Relaxed structures: Fm-3m LaBi(100) on Im-3m W(110)

2 cells of LaBi(100) on 6 of W(110), with [011] along [1-10]; the film is strained by +1.1% and −4.7% in the plane and +0.4% along its normal. The learned potential PET-MAD placed the film on the substrate, for up to three pairs of terminations. DFT then relaxed up to 6 Å on each side of the interface, with the rest of the substrate held and the rest of the film rigid, and the same atoms of each slab alone.

The interface (8 Bi, 8 La and 36 W atoms), relaxed in r2SCAN+rVV10:
52
Lattice="-3.6475 2.5792 0 -5.4713 -7.7376 0 0 0 38.4" pbc="T T F"
W -7.294 -6.445 7.291
W -4.558 -6.445 7.291
W -5.47 -3.866 7.291
W -2.735 -3.866 7.291
W -3.647 -1.287 7.291
W -0.911 -1.287 7.291
W -5.47 -7.736 9.443
W -6.382 -5.157 9.443
W -3.646 -5.157 9.443
W -4.558 -2.578 9.443
W -1.822 -2.578 9.443
W -2.734 0.001 9.443
W -4.559 -6.448 11.67
W -5.471 -3.869 11.67
W -2.736 -3.869 11.67
W -3.648 -1.29 11.67
W -0.912 -1.29 11.67
W -1.824 1.29 11.67
W -6.384 -5.159 13.912
W -3.646 -5.155 13.891
W -4.557 -2.576 13.911
W -1.824 -2.58 13.912
W -2.739 -0.004 13.911
W -0.003 -0.004 13.891
W -7.289 -6.439 16.106
W -4.56 -6.449 16.138
W -5.479 -3.879 16.106
W -2.726 -3.855 16.152
W -3.648 -1.29 16.164
W -0.923 -1.305 16.152
W -5.465 -7.728 18.23
W -3.656 -5.17 18.23
W -4.574 -2.6 18.328
W -2.723 0.018 18.329
W -1.825 -2.58 18.422
W -6.385 -5.16 18.5
Bi -3.65 -1.292 20.788
La -3.251 -4.596 21.106
La -0.403 -0.568 21.107
Bi -6.387 -5.161 21.376
La -6.39 -5.165 24.512
Bi -3.183 -4.498 24.479
La -3.655 -1.297 24.457
Bi -0.479 -0.674 24.479
Bi -6.392 -5.165 27.78
La -3.199 -4.521 27.824
Bi -3.657 -1.296 27.78
La -0.463 -0.653 27.824
La -6.391 -5.159 31.002
La -3.656 -1.29 31.002
Bi -3.2 -4.514 31.134
Bi -0.465 -0.645 31.134

The strained slab of Fm-3m LaBi(100) alone (8 Bi and 8 La atoms), relaxed in r2SCAN+rVV10:
16
Lattice="-3.6475 2.5792 0 -5.4713 -7.7376 0 0 0 23.04" pbc="T T F"
Bi -6.407 -5.185 6.475
Bi -3.671 -1.317 6.475
La -3.215 -4.541 6.636
La -0.48 -0.672 6.637
La -6.406 -5.188 9.852
Bi -3.215 -4.543 9.889
La -3.67 -1.319 9.851
Bi -0.479 -0.674 9.89
Bi -6.406 -5.191 13.167
La -6.86 -1.968 13.212
Bi -3.671 -1.322 13.167
La -4.125 1.901 13.212
La -6.405 -5.185 16.389
La -3.67 -1.316 16.389
Bi -3.214 -4.54 16.521
Bi -0.479 -0.671 16.521
